Relaxed structures from a DFT study of one Al atom on free-standing pristine monolayer h-BN, at 4% biaxial tension

They can include metastable forms and reference structures, such as a clean host or a free molecule. Learned potentials proposed many of the starting structures, and made any amorphous part.

A slab (1 Al, 36 B and 36 N atoms, net moment 1 μB), relaxed in r2SCAN+rVV10:
73
Lattice="15.5963 0 0 -7.7981 13.5068 0 0 0 14" pbc="T T F"
N 1.314 0.744 5.831
N 3.9 0.749 5.813
N 6.494 0.749 5.814
N 9.09 0.75 5.813
N 11.684 0.748 5.813
B 2.601 1.499 5.82
B 5.195 1.5 5.815
B 7.79 1.501 5.815
B 10.383 1.501 5.815
B 12.966 1.505 5.837
N -0.002 3.024 5.824
N 2.596 3.003 5.825
N 5.194 3.001 5.817
N 7.792 3.001 5.817
N 10.39 3.001 5.821
N 12.99 2.998 5.84
B -1.295 3.759 5.823
B 1.295 3.76 5.817
B 3.892 3.751 5.82
B 6.491 3.751 5.817
B 9.089 3.752 5.819
B 11.687 3.753 5.828
N -1.306 5.257 5.814
N 1.296 5.26 5.811
N 3.894 5.253 5.816
N 6.492 5.252 5.818
N 9.091 5.252 5.82
N 11.69 5.252 5.821
B -2.605 6.004 5.817
B -0.004 6.006 5.813
B 2.594 6.005 5.813
B 5.192 6.001 5.817
B 7.791 6.002 5.819
B 10.39 6.002 5.82
N -2.606 7.504 5.816
N -0.006 7.506 5.813
N 2.593 7.505 5.813
N 5.192 7.502 5.816
N 7.792 7.502 5.82
N 10.391 7.502 5.819
B -3.905 8.253 5.817
B -1.306 8.254 5.814
B 1.294 8.254 5.813
B 3.892 8.251 5.813
B 6.491 8.251 5.819
B 9.091 8.252 5.82
N -3.905 9.754 5.816
N -1.306 9.755 5.814
N 1.293 9.755 5.812
N 3.89 9.751 5.81
N 6.491 9.752 5.82
N 9.091 9.753 5.822
B -5.204 10.503 5.817
B -2.605 10.505 5.814
B -0.007 10.504 5.813
B 2.591 10.502 5.811
B 5.188 10.496 5.81
B 7.792 10.499 5.829
N -5.202 12.003 5.813
N -2.603 12.005 5.813
N -0.006 12.005 5.813
N 2.591 12.004 5.811
N 5.184 11.996 5.803
N 7.79 12.003 5.842
B 3.886 12.75 5.81
B 6.48 12.73 5.845
B -6.493 12.76 5.824
B -3.901 12.756 5.813
B -1.305 12.756 5.814
B 1.291 12.755 5.813
N 14.28 0.741 5.902
B 0.017 1.52 5.97
Al 14.674 0.773 8.197

A slab (1 Al, 36 B and 36 N atoms, net moment 1 μB), relaxed in r2SCAN+rVV10:
73
Lattice="15.5963 0 0 -7.7981 13.5068 0 0 0 14" pbc="T T F"
N 1.32 0.742 5.824
N 3.914 0.744 5.808
N 6.511 0.744 5.808
N 9.108 0.744 5.809
N 11.707 0.743 5.817
B 2.616 1.495 5.814
B 5.212 1.495 5.809
B 7.808 1.495 5.809
B 10.404 1.495 5.812
B 12.989 1.505 5.825
N 0.014 3.012 5.798
N 2.612 2.997 5.812
N 5.211 2.995 5.81
N 7.809 2.995 5.81
N 10.408 2.995 5.812
N 13.007 2.995 5.817
B 3.91 3.746 5.81
B 6.509 3.746 5.81
B 9.107 3.746 5.811
B 11.704 3.749 5.812
B -1.282 3.753 5.805
B 1.313 3.753 5.802
N -1.289 5.249 5.803
N 3.911 5.247 5.807
N 6.51 5.246 5.809
N 9.109 5.245 5.81
N 11.708 5.246 5.808
N 1.312 5.251 5.801
B -2.588 5.998 5.806
B 0.012 5.999 5.803
B 2.611 5.998 5.804
B 5.209 5.996 5.808
B 7.808 5.996 5.81
B 10.407 5.996 5.809
N -2.589 7.497 5.806
N 0.01 7.498 5.803
N 2.61 7.497 5.804
N 5.209 7.496 5.807
N 7.809 7.495 5.81
N 10.409 7.495 5.808
B -3.888 8.246 5.807
B -1.289 8.248 5.805
B 1.31 8.247 5.804
B 3.909 8.245 5.804
B 6.509 8.246 5.81
B 9.109 8.245 5.809
N -3.888 9.747 5.806
N -1.289 9.748 5.805
N 1.309 9.748 5.804
N 3.906 9.744 5.801
N 6.509 9.745 5.812
N 9.111 9.744 5.808
B -5.187 10.495 5.806
B -2.588 10.498 5.806
B 0.01 10.498 5.805
B 2.608 10.495 5.803
B 5.204 10.492 5.803
B 7.811 10.492 5.815
N -5.185 11.998 5.803
N -2.588 11.999 5.806
N 0.01 11.999 5.806
N 2.607 11.997 5.803
N 5.196 11.987 5.799
N 7.815 11.991 5.824
B -6.481 12.746 5.813
B -1.288 12.75 5.807
B 1.309 12.748 5.807
B 3.906 12.74 5.806
B -3.885 12.75 5.806
N 14.307 0.744 5.882
B 0.027 1.517 5.885
B 6.498 12.724 5.888
Al 14.711 0.503 8.201

A slab (1 Al, 36 B and 36 N atoms, net moment 1 μB), relaxed in r2SCAN+rVV10:
73
Lattice="15.5963 0 0 -7.7981 13.5068 0 0 0 14" pbc="T T F"
N 14.268 0.745 5.827
N 3.903 0.75 5.805
N 6.495 0.753 5.809
N 9.09 0.752 5.812
N 11.683 0.751 5.811
B 2.62 1.507 5.838
B 5.202 1.504 5.811
B 7.794 1.504 5.812
B 10.388 1.503 5.813
B 12.983 1.501 5.818
N -0.011 3.027 5.828
N 2.595 3.002 5.842
N 5.194 3.004 5.819
N 7.792 3.004 5.814
N 10.39 3.004 5.815
N 12.987 3.006 5.824
B -1.308 3.763 5.818
B 1.283 3.763 5.824
B 3.897 3.757 5.828
B 6.495 3.755 5.818
B 9.093 3.754 5.816
B 11.692 3.754 5.819
N -1.309 5.263 5.811
N 1.294 5.26 5.813
N 3.894 5.255 5.821
N 6.493 5.255 5.818
N 9.091 5.255 5.816
N 11.69 5.257 5.816
B -2.607 6.008 5.813
B -0.009 6.01 5.812
B 2.593 6.008 5.816
B 5.194 6.006 5.819
B 7.793 6.005 5.818
B 10.392 6.005 5.816
N -2.606 7.508 5.812
N -0.007 7.509 5.812
N 2.593 7.507 5.815
N 5.193 7.506 5.817
N 7.792 7.506 5.818
N 10.391 7.506 5.815
B -3.905 8.255 5.813
B -1.306 8.257 5.812
B 1.293 8.258 5.813
B 3.893 8.257 5.816
B 6.493 8.256 5.819
B 9.092 8.254 5.818
N -3.904 9.755 5.81
N -1.306 9.758 5.811
N 1.293 9.758 5.812
N 3.892 9.757 5.815
N 6.493 9.757 5.821
N 9.092 9.756 5.819
B -5.201 10.5 5.811
B -2.604 10.506 5.81
B -0.006 10.508 5.811
B 2.592 10.508 5.813
B 5.191 10.507 5.816
B 7.792 10.503 5.828
N -5.198 12.002 5.806
N -2.603 12.007 5.809
N -0.006 12.008 5.81
N 2.591 12.007 5.812
N 5.189 12.006 5.813
N 7.795 12.008 5.842
B -6.495 12.734 5.837
B -3.897 12.755 5.808
B -1.303 12.758 5.81
B 1.293 12.759 5.811
B 3.888 12.759 5.812
B 6.48 12.764 5.824
N 1.306 0.746 5.904
B -0.034 1.518 5.978
Al 1.006 0.943 8.195

A slab (1 Al, 36 B and 36 N atoms, net moment 1 μB), relaxed in r2SCAN+rVV10:
73
Lattice="15.5963 0 0 -7.7981 13.5068 0 0 0 14" pbc="T T F"
N 3.882 0.749 5.842
N 6.483 0.748 5.821
N 9.082 0.748 5.818
N 11.681 0.748 5.822
N 14.281 0.75 5.843
B -0.032 1.52 5.839
B 2.6 1.518 5.837
B 5.187 1.5 5.828
B 7.783 1.499 5.82
B 10.381 1.499 5.82
B 12.977 1.5 5.829
N -0.019 3.009 5.804
N 2.586 3.007 5.808
N 5.184 3 5.82
N 7.782 2.999 5.819
N 10.381 2.999 5.819
N 12.98 3 5.82
B -1.321 3.756 5.811
B 1.283 3.757 5.809
B 3.888 3.756 5.812
B 6.485 3.751 5.818
B 9.082 3.75 5.819
B 11.679 3.751 5.818
N 6.483 5.249 5.815
N 9.082 5.249 5.817
N 11.681 5.25 5.815
N -1.317 5.252 5.81
N 1.284 5.252 5.81
N 3.884 5.252 5.811
B -2.617 6.001 5.813
B -0.017 6.003 5.811
B 2.584 6.002 5.811
B 5.184 6.001 5.813
B 7.783 6.001 5.816
B 10.381 6.001 5.816
N -2.614 7.499 5.812
N -0.015 7.501 5.811
N 2.583 7.501 5.812
N 5.181 7.499 5.812
N 7.781 7.499 5.816
N 10.382 7.499 5.815
B -3.914 8.248 5.813
B 6.481 8.248 5.813
B -1.315 8.25 5.812
B 1.284 8.251 5.812
B 3.883 8.25 5.812
B 9.082 8.252 5.819
N -3.91 9.745 5.81
N -1.313 9.75 5.812
N 3.881 9.75 5.812
N 6.477 9.745 5.811
N 9.082 9.748 5.823
N 1.284 9.751 5.813
B -5.208 10.496 5.817
B -2.613 10.498 5.812
B -0.015 10.501 5.814
B 2.583 10.501 5.814
B 5.181 10.498 5.812
B 7.776 10.496 5.818
N -5.197 11.987 5.826
N -2.611 12.001 5.813
N -0.015 12.003 5.815
N 2.583 12.003 5.815
N 5.179 12.001 5.813
N 7.765 11.987 5.828
B -3.914 12.74 5.824
B 6.481 12.74 5.824
B -1.314 12.752 5.817
B 1.284 12.753 5.817
B 3.882 12.752 5.817
N 1.283 0.762 5.904
B -6.513 12.722 5.978
Al 1.232 0.401 8.196

A slab (1 Al, 36 B and 36 N atoms, net moment 1 μB), relaxed in r2SCAN+rVV10:
73
Lattice="15.5963 0 0 -7.7981 13.5068 0 0 0 14" pbc="T T F"
N 1.304 0.709 5.825
N 3.89 0.723 5.812
N 6.486 0.725 5.814
N 9.084 0.725 5.814
N 11.68 0.723 5.812
N 14.266 0.71 5.827
B 2.588 1.462 5.822
B 5.187 1.474 5.816
B 7.785 1.475 5.816
B 10.383 1.474 5.816
B 12.982 1.462 5.823
N 2.585 2.978 5.841
N 5.186 2.977 5.82
N 7.785 2.977 5.817
N 10.384 2.977 5.821
N 12.984 2.978 5.841
B -1.329 3.748 5.838
B 1.303 3.747 5.836
B 3.89 3.728 5.827
B 6.486 3.727 5.819
B 9.084 3.727 5.819
B 11.68 3.729 5.827
N -1.316 5.237 5.804
N 1.289 5.236 5.806
N 3.887 5.229 5.819
N 6.485 5.228 5.818
N 9.084 5.228 5.818
N 11.683 5.229 5.819
B -2.618 5.985 5.81
B -0.014 5.986 5.808
B 2.591 5.985 5.811
B 5.188 5.979 5.817
B 7.785 5.979 5.818
B 10.382 5.979 5.817
N -2.614 7.481 5.809
N -0.013 7.481 5.809
N 2.587 7.481 5.81
N 5.186 7.478 5.814
N 7.785 7.478 5.816
N 10.384 7.478 5.814
B -3.914 8.23 5.812
B -1.314 8.231 5.81
B 1.287 8.231 5.81
B 3.887 8.23 5.812
B 6.486 8.23 5.815
B 9.084 8.23 5.815
N -3.911 9.728 5.811
N -1.312 9.729 5.81
N 1.286 9.729 5.811
N 3.884 9.728 5.812
N 6.485 9.728 5.815
N 9.085 9.728 5.814
B -5.211 10.477 5.812
B -2.612 10.479 5.811
B -0.013 10.48 5.811
B 2.586 10.479 5.811
B 5.184 10.477 5.812
B 7.785 10.481 5.818
N -5.207 11.974 5.809
N -2.61 11.979 5.811
N -0.013 11.98 5.812
N 2.584 11.979 5.811
N 5.18 11.974 5.81
N 7.785 11.977 5.823
B -6.505 12.725 5.816
B -3.91 12.726 5.811
B -1.312 12.73 5.812
B 1.286 12.73 5.813
B 3.884 12.726 5.811
B 6.479 12.725 5.817
N -0.014 2.99 5.903
B -0.012 1.444 5.975
Al -0.058 2.632 8.196

A slab (36 B and 36 N atoms), relaxed in r2SCAN+rVV10:
72
Lattice="15.5963 0 0 -7.7981 13.5068 0 0 0 14" pbc="T T F"
N 1.294 0.75 7.002
N 3.893 0.75 7
N 6.492 0.75 6.998
N 9.092 0.75 6.999
N 11.691 0.75 7.001
N 14.29 0.75 7.003
B -0.006 1.5 7.003
B 2.593 1.5 7.001
B 5.192 1.5 6.999
B 7.792 1.5 6.998
B 10.391 1.5 7
B 12.991 1.5 7.003
N -0.006 3.001 7.002
N 2.593 3.001 7
N 5.192 3.001 6.998
N 7.792 3.001 6.999
N 10.391 3.001 7.001
N 12.991 3.001 7.002
B -1.306 3.751 7.002
B 1.294 3.751 7.001
B 3.893 3.751 6.999
B 6.492 3.751 6.998
B 9.092 3.751 7
B 11.691 3.751 7.001
N -1.306 5.252 7
N 1.293 5.252 6.999
N 3.893 5.252 6.998
N 6.492 5.252 6.998
N 9.092 5.252 6.999
N 11.691 5.252 7.001
B -2.606 6.002 7
B -0.006 6.002 6.999
B 2.593 6.002 6.998
B 5.193 6.002 6.998
B 7.792 6.002 6.999
B 10.391 6.002 7
N -2.606 7.503 6.999
N -0.006 7.503 6.998
N 2.593 7.503 6.997
N 5.193 7.503 6.998
N 7.792 7.503 6.999
N 10.391 7.503 7
B -3.905 8.253 6.999
B -1.306 8.253 6.998
B 1.293 8.254 6.997
B 3.893 8.253 6.998
B 6.492 8.253 6.999
B 9.092 8.253 7
N -3.905 9.754 6.999
N -1.306 9.754 6.997
N 1.293 9.754 6.997
N 3.893 9.754 6.998
N 6.492 9.754 7
N 9.092 9.754 7
B -5.205 10.505 7
B -2.606 10.505 6.998
B -0.006 10.505 6.997
B 2.593 10.505 6.998
B 5.193 10.505 7
B 7.792 10.505 7.001
N -5.205 12.005 7.001
N -2.606 12.005 6.998
N -0.006 12.005 6.997
N 2.593 12.005 6.999
N 5.193 12.005 7.001
N 7.792 12.005 7.002
B -6.505 12.756 7.002
B -3.905 12.756 6.999
B -1.306 12.756 6.998
B 1.293 12.756 6.998
B 3.893 12.756 7
B 6.492 12.756 7.002
